Relaxed surfaces of SnTi3N2 (P63/mmc)

Miller indices refer to the conventional cell with roughly a = 3.1 Å, c = 18.6 Å. A slab's termination, or an adsorbate's site, needn't be the most stable one. Unless it was free, the lattice is the bulk crystal's, which may come from another functional.

A (10-10) slab (16 N, 8 Sn and 24 Ti atoms), relaxed in r2SCAN with the first 32 atoms held:
48
Lattice="3.0635 0 0 0 18.628 0 0 0 27.9652" pbc="T T F"
Ti 0 2.334 10.887
Ti 0 6.98 10.887
N 0 10.539 10.887
N 0 17.403 10.887
N 1.532 1.225 11.772
N 1.532 8.089 11.772
Ti 1.532 11.648 11.772
Ti 1.532 16.294 11.772
Ti 0 0 12.656
Sn 0 4.657 12.656
Ti 0 9.314 12.656
Sn 0 13.971 12.656
Ti 1.532 2.334 13.54
Ti 1.532 6.98 13.54
N 1.532 10.539 13.54
N 1.532 17.403 13.54
N 0 1.225 14.425
N 0 8.089 14.425
Ti 0 11.648 14.425
Ti 0 16.294 14.425
Ti 1.532 0 15.309
Sn 1.532 4.657 15.309
Ti 1.532 9.314 15.309
Sn 1.532 13.971 15.309
Ti 0 2.334 16.193
Ti 0 6.98 16.193
N 0 10.539 16.193
N 0 17.403 16.193
N 1.532 1.225 17.078
N 1.532 8.089 17.078
Ti 1.532 11.648 17.078
Ti 1.532 16.294 17.078
Sn 0 4.657 7.11
Ti 1.532 2.291 8.42
Ti 1.532 7.023 8.42
N 0 1.147 9.088
N 0 8.167 9.088
Sn 1.532 4.657 9.899
Ti 1.532 0.053 10.137
Ti 1.532 9.261 10.137
Ti 0 9.367 17.828
Ti 0 18.575 17.828
Sn 0 13.971 18.066
N 1.532 10.461 18.878
N 1.532 17.481 18.878
Ti 0 11.605 19.545
Ti 0 16.337 19.545
Sn 1.532 13.971 20.855

A (10-10) slab (16 N, 8 Sn and 24 Ti atoms), relaxed in r2SCAN with the first 24 atoms held:
48
Lattice="3.0635 0 0 0 18.628 0 0 0 27.9652" pbc="T T F"
Sn 0 4.657 5.86
Ti 1.532 2.291 7.17
Ti 1.532 7.023 7.17
N 0 1.147 7.838
N 0 8.167 7.838
Sn 1.532 4.657 8.649
Ti 1.532 0.053 8.887
Ti 1.532 9.261 8.887
Ti 0 2.334 9.637
Ti 0 6.98 9.637
N 0 10.539 9.637
N 0 17.403 9.637
N 1.532 1.225 10.522
N 1.532 8.089 10.522
Ti 1.532 11.648 10.522
Ti 1.532 16.294 10.522
Ti 0 0 11.406
Sn 0 4.657 11.406
Ti 0 9.314 11.406
Sn 0 13.971 11.406
Ti 1.532 2.334 12.29
Ti 1.532 6.98 12.29
N 1.532 10.539 12.29
N 1.532 17.403 12.29
N 0 1.224 13.204
N 0 8.09 13.204
Ti 0 11.668 13.191
Ti 0 16.274 13.191
Ti 1.532 9.358 14
Ti 1.532 18.584 14
Sn 1.532 13.971 14.084
Sn 1.532 4.657 14.514
N 0 10.555 14.906
N 0 17.387 14.906
Ti 0 2.222 14.958
Ti 0 7.092 14.958
N 1.532 1.193 15.817
N 1.532 8.121 15.817
Ti 1.532 11.704 15.8
Ti 1.532 16.238 15.8
Ti 0 9.422 16.559
Ti 0 18.52 16.559
Sn 0 13.971 16.831
N 1.532 10.493 17.607
N 1.532 17.448 17.607
Ti 0 11.622 18.285
Ti 0 16.32 18.285
Sn 1.532 13.971 19.615

A (10-10) slab with O added as an adsorbate (32 N, 1 O, 16 Sn and 48 Ti atoms), relaxed in r2SCAN with the first 48 atoms held:
97
Lattice="6.127 0 0 0 18.628 0 0 0 27.9652" pbc="T T F"
Sn 0 4.657 5.86
Sn 3.063 4.657 5.86
Ti 1.532 2.291 7.17
Ti 4.595 2.291 7.17
Ti 1.532 7.023 7.17
Ti 4.595 7.023 7.17
N 0 1.147 7.838
N 3.063 1.147 7.838
N 0 8.167 7.838
N 3.063 8.167 7.838
Sn 1.532 4.657 8.649
Sn 4.595 4.657 8.649
Ti 1.532 0.053 8.887
Ti 4.595 0.053 8.887
Ti 1.532 9.261 8.887
Ti 4.595 9.261 8.887
Ti 0 2.334 9.637
Ti 3.063 2.334 9.637
Ti 0 6.98 9.637
Ti 3.063 6.98 9.637
N 0 10.539 9.637
N 3.063 10.539 9.637
N 0 17.403 9.637
N 3.063 17.403 9.637
N 1.532 1.225 10.522
N 4.595 1.225 10.522
N 1.532 8.089 10.522
N 4.595 8.089 10.522
Ti 1.532 11.648 10.522
Ti 4.595 11.648 10.522
Ti 1.532 16.294 10.522
Ti 4.595 16.294 10.522
Ti 0 0 11.406
Ti 3.063 0 11.406
Sn 0 4.657 11.406
Sn 3.063 4.657 11.406
Ti 0 9.314 11.406
Ti 3.063 9.314 11.406
Sn 0 13.971 11.406
Sn 3.063 13.971 11.406
Ti 1.532 2.334 12.29
Ti 4.595 2.334 12.29
Ti 1.532 6.98 12.29
Ti 4.595 6.98 12.29
N 1.532 10.539 12.29
N 4.595 10.539 12.29
N 1.532 17.403 12.29
N 4.595 17.403 12.29
N 0.001 1.221 13.199
N 3.063 1.221 13.199
N 0 8.093 13.196
N 3.064 8.093 13.196
Ti 0 11.673 13.199
Ti 3.064 11.673 13.199
Ti 0 16.271 13.2
Ti 3.063 16.271 13.2
Ti 1.532 9.358 13.993
Ti 4.595 9.359 13.994
Ti 1.532 18.576 14.007
Ti 4.595 18.576 13.997
Sn 1.532 13.972 14.142
Sn 4.595 13.976 14.157
Sn 4.595 4.661 14.448
Sn 1.532 4.658 14.51
Ti 0 2.246 14.931
Ti 3.064 2.246 14.931
Ti 0.002 7.077 14.936
Ti 3.061 7.077 14.936
N 3.065 10.561 14.91
N 6.125 10.561 14.91
N 3.071 17.377 14.914
N 6.12 17.377 14.914
N 1.532 1.216 15.775
N 4.595 1.224 15.801
N 1.532 8.101 15.794
N 4.595 8.094 15.787
Ti 1.532 11.71 15.814
Ti 4.595 11.704 15.832
Ti 1.532 16.226 15.836
Ti 4.596 16.251 15.842
Ti 3.068 9.388 16.532
Ti 6.122 9.388 16.533
Ti 3.081 18.562 16.525
Ti 6.11 18.562 16.526
Sn 0.007 13.988 17.033
Sn 3.057 13.988 17.037
N 1.532 17.552 17.459
N 4.595 10.407 17.603
N 1.531 10.45 17.554
N 4.596 17.483 17.625
Ti 0.001 11.523 18.306
Ti 3.061 11.522 18.307
Ti 0.138 16.432 18.395
Ti 2.928 16.434 18.396
O 1.532 16.135 19.604
Sn 4.592 13.766 19.798
Sn 1.524 13.061 20.291

A (10-10) slab with O added as an adsorbate (32 N, 1 O, 16 Sn and 48 Ti atoms), relaxed in r2SCAN with the first 48 atoms held:
97
Lattice="6.127 0 0 0 18.628 0 0 0 27.9652" pbc="T T F"
Sn 0 4.657 5.86
Sn 3.063 4.657 5.86
Ti 1.532 2.291 7.17
Ti 4.595 2.291 7.17
Ti 1.532 7.023 7.17
Ti 4.595 7.023 7.17
N 0 1.147 7.838
N 3.063 1.147 7.838
N 0 8.167 7.838
N 3.063 8.167 7.838
Sn 1.532 4.657 8.649
Sn 4.595 4.657 8.649
Ti 1.532 0.053 8.887
Ti 4.595 0.053 8.887
Ti 1.532 9.261 8.887
Ti 4.595 9.261 8.887
Ti 0 2.334 9.637
Ti 3.063 2.334 9.637
Ti 0 6.98 9.637
Ti 3.063 6.98 9.637
N 0 10.539 9.637
N 3.063 10.539 9.637
N 0 17.403 9.637
N 3.063 17.403 9.637
N 1.532 1.225 10.522
N 4.595 1.225 10.522
N 1.532 8.089 10.522
N 4.595 8.089 10.522
Ti 1.532 11.648 10.522
Ti 4.595 11.648 10.522
Ti 1.532 16.294 10.522
Ti 4.595 16.294 10.522
Ti 0 0 11.406
Ti 3.063 0 11.406
Sn 0 4.657 11.406
Sn 3.063 4.657 11.406
Ti 0 9.314 11.406
Ti 3.063 9.314 11.406
Sn 0 13.971 11.406
Sn 3.063 13.971 11.406
Ti 1.532 2.334 12.29
Ti 4.595 2.334 12.29
Ti 1.532 6.98 12.29
Ti 4.595 6.98 12.29
N 1.532 10.539 12.29
N 4.595 10.539 12.29
N 1.532 17.403 12.29
N 4.595 17.403 12.29
N 0 1.224 13.2
N 3.063 1.224 13.2
N 0.001 8.09 13.202
N 3.062 8.09 13.202
Ti 0.001 11.667 13.191
Ti 3.063 11.667 13.191
Ti 0 16.273 13.193
Ti 3.064 16.273 13.193
Ti 1.532 9.368 14.012
Ti 4.595 9.36 13.996
Ti 1.532 18.587 13.994
Ti 4.595 18.587 13.994
Sn 1.532 13.969 14.12
Sn 4.595 13.966 14.121
Sn 1.532 4.657 14.517
Sn 4.595 4.656 14.48
Ti 0.001 2.229 14.949
Ti 3.063 2.229 14.949
Ti 0 7.083 14.947
Ti 3.063 7.083 14.947
N 3.07 10.564 14.908
N 6.121 10.564 14.908
N 0.001 17.383 14.905
N 3.063 17.383 14.905
N 1.532 1.202 15.805
N 4.595 1.206 15.801
N 1.532 8.106 15.796
N 4.595 8.107 15.814
Ti 1.532 11.711 15.826
Ti 4.595 11.689 15.81
Ti 1.532 16.225 15.812
Ti 4.595 16.235 15.815
Ti 3.08 9.404 16.546
Ti 6.11 9.404 16.546
Ti 3.065 18.533 16.545
Ti 6.125 18.533 16.545
Sn 3.065 13.961 16.937
Sn 6.126 13.961 16.937
N 1.532 10.418 17.522
N 4.595 10.487 17.62
N 1.532 17.463 17.575
N 4.595 17.495 17.599
Ti 0.11 11.586 18.34
Ti 2.953 11.586 18.34
Ti 3.069 16.354 18.281
Ti 6.122 16.354 18.281
O 1.532 12.226 19.497
Sn 4.595 14.137 19.729
Sn 1.532 14.447 20.224

A (10-10) slab with O added as an adsorbate (32 N, 1 O, 16 Sn and 48 Ti atoms), relaxed in r2SCAN with the first 48 atoms held:
97
Lattice="6.127 0 0 0 18.628 0 0 0 27.9652" pbc="T T F"
Sn 0 4.657 5.86
Sn 3.063 4.657 5.86
Ti 1.532 2.291 7.17
Ti 4.595 2.291 7.17
Ti 1.532 7.023 7.17
Ti 4.595 7.023 7.17
N 0 1.147 7.838
N 3.063 1.147 7.838
N 0 8.167 7.838
N 3.063 8.167 7.838
Sn 1.532 4.657 8.649
Sn 4.595 4.657 8.649
Ti 1.532 0.053 8.887
Ti 4.595 0.053 8.887
Ti 1.532 9.261 8.887
Ti 4.595 9.261 8.887
Ti 0 2.334 9.637
Ti 3.063 2.334 9.637
Ti 0 6.98 9.637
Ti 3.063 6.98 9.637
N 0 10.539 9.637
N 3.063 10.539 9.637
N 0 17.403 9.637
N 3.063 17.403 9.637
N 1.532 1.225 10.522
N 4.595 1.225 10.522
N 1.532 8.089 10.522
N 4.595 8.089 10.522
Ti 1.532 11.648 10.522
Ti 4.595 11.648 10.522
Ti 1.532 16.294 10.522
Ti 4.595 16.294 10.522
Ti 0 0 11.406
Ti 3.063 0 11.406
Sn 0 4.657 11.406
Sn 3.063 4.657 11.406
Ti 0 9.314 11.406
Ti 3.063 9.314 11.406
Sn 0 13.971 11.406
Sn 3.063 13.971 11.406
Ti 1.532 2.334 12.29
Ti 4.595 2.334 12.29
Ti 1.532 6.98 12.29
Ti 4.595 6.98 12.29
N 1.532 10.539 12.29
N 4.595 10.539 12.29
N 1.532 17.403 12.29
N 4.595 17.403 12.29
N 0 1.223 13.204
N 3.063 1.226 13.206
N 0 8.09 13.213
N 3.063 8.086 13.209
Ti 0 11.662 13.192
Ti 3.063 11.664 13.184
Ti 0 16.27 13.189
Ti 3.063 16.273 13.181
Ti 1.532 9.373 14.015
Ti 4.595 9.373 14.015
Ti 1.532 18.577 14.001
Ti 4.595 18.577 14.001
Sn 1.528 13.969 14.102
Sn 4.599 13.969 14.102
Sn 1.531 4.652 14.506
Sn 4.596 4.652 14.506
N 0 10.57 14.928
N 3.063 10.56 14.91
N 0 17.379 14.902
N 3.063 17.376 14.906
Ti 0 2.213 14.962
Ti 3.063 2.215 14.964
Ti 0 7.094 14.964
Ti 3.063 7.085 14.955
N 1.532 1.188 15.818
N 4.595 1.188 15.818
N 1.533 8.113 15.811
N 4.594 8.113 15.811
Ti 1.548 11.692 15.806
Ti 4.579 11.692 15.806
Ti 1.529 16.23 15.794
Ti 4.598 16.23 15.794
Ti 0 9.433 16.578
Ti 3.063 9.389 16.55
Ti 0 18.51 16.562
Ti 3.063 18.515 16.561
Sn 3.063 13.957 16.838
Sn 0 13.883 16.934
N 1.54 10.497 17.562
N 4.587 10.497 17.562
N 1.533 17.439 17.602
N 4.594 17.439 17.602
Ti 3.063 11.609 18.253
Ti 0 16.301 18.274
Ti 3.063 16.313 18.277
Ti 0 11.309 18.788
Sn 1.52 14.004 19.647
Sn 4.607 14.004 19.647
O 0 10.408 20.146

A (10-10) slab (32 N, 16 Sn and 48 Ti atoms), relaxed in r2SCAN with the first 48 atoms held:
96
Lattice="6.127 0 0 0 18.628 0 0 0 27.9652" pbc="T T F"
Sn 0 4.657 5.86
Sn 3.063 4.657 5.86
Ti 1.532 2.291 7.17
Ti 4.595 2.291 7.17
Ti 1.532 7.023 7.17
Ti 4.595 7.023 7.17
N 0 1.147 7.838
N 3.063 1.147 7.838
N 0 8.167 7.838
N 3.063 8.167 7.838
Sn 1.532 4.657 8.649
Sn 4.595 4.657 8.649
Ti 1.532 0.053 8.887
Ti 4.595 0.053 8.887
Ti 1.532 9.261 8.887
Ti 4.595 9.261 8.887
Ti 0 2.334 9.637
Ti 3.063 2.334 9.637
Ti 0 6.98 9.637
Ti 3.063 6.98 9.637
N 0 10.539 9.637
N 3.063 10.539 9.637
N 0 17.403 9.637
N 3.063 17.403 9.637
N 1.532 1.225 10.522
N 4.595 1.225 10.522
N 1.532 8.089 10.522
N 4.595 8.089 10.522
Ti 1.532 11.648 10.522
Ti 4.595 11.648 10.522
Ti 1.532 16.294 10.522
Ti 4.595 16.294 10.522
Ti 0 0 11.406
Ti 3.063 0 11.406
Sn 0 4.657 11.406
Sn 3.063 4.657 11.406
Ti 0 9.314 11.406
Ti 3.063 9.314 11.406
Sn 0 13.971 11.406
Sn 3.063 13.971 11.406
Ti 1.532 2.334 12.29
Ti 4.595 2.334 12.29
Ti 1.532 6.98 12.29
Ti 4.595 6.98 12.29
N 1.532 10.539 12.29
N 4.595 10.539 12.29
N 1.532 17.403 12.29
N 4.595 17.403 12.29
N 0 1.225 13.206
N 3.063 1.225 13.206
N 0 8.088 13.205
N 3.063 8.088 13.205
Ti 0 11.668 13.19
Ti 3.064 11.668 13.19
Ti 0 16.274 13.191
Ti 3.064 16.274 13.191
Ti 1.532 9.358 14
Ti 4.595 9.359 14.001
Ti 1.532 18.582 14.001
Ti 4.595 18.582 14.001
Sn 1.532 13.971 14.086
Sn 4.595 13.971 14.085
Sn 1.532 4.657 14.515
Sn 4.595 4.657 14.515
N 0 10.555 14.907
N 3.064 10.555 14.907
N 0 17.386 14.907
N 3.064 17.386 14.907
Ti 0 2.22 14.96
Ti 3.063 2.22 14.96
Ti 0 7.092 14.96
Ti 3.063 7.092 14.96
N 1.532 1.193 15.819
N 4.595 1.193 15.82
N 1.532 8.121 15.819
N 4.595 8.12 15.82
Ti 1.532 11.703 15.801
Ti 4.596 11.703 15.801
Ti 1.532 16.238 15.804
Ti 4.595 16.238 15.803
Ti 0.001 9.421 16.56
Ti 3.064 9.421 16.56
Ti 0 18.52 16.561
Ti 3.063 18.52 16.561
Sn 0 13.97 16.834
Sn 3.063 13.97 16.834
N 1.532 10.492 17.608
N 4.596 10.492 17.608
N 1.531 17.451 17.611
N 4.595 17.451 17.611
Ti 0 11.622 18.285
Ti 3.065 11.622 18.285
Ti 0.001 16.318 18.284
Ti 3.062 16.318 18.284
Sn 1.532 13.967 19.619
Sn 4.595 13.969 19.617
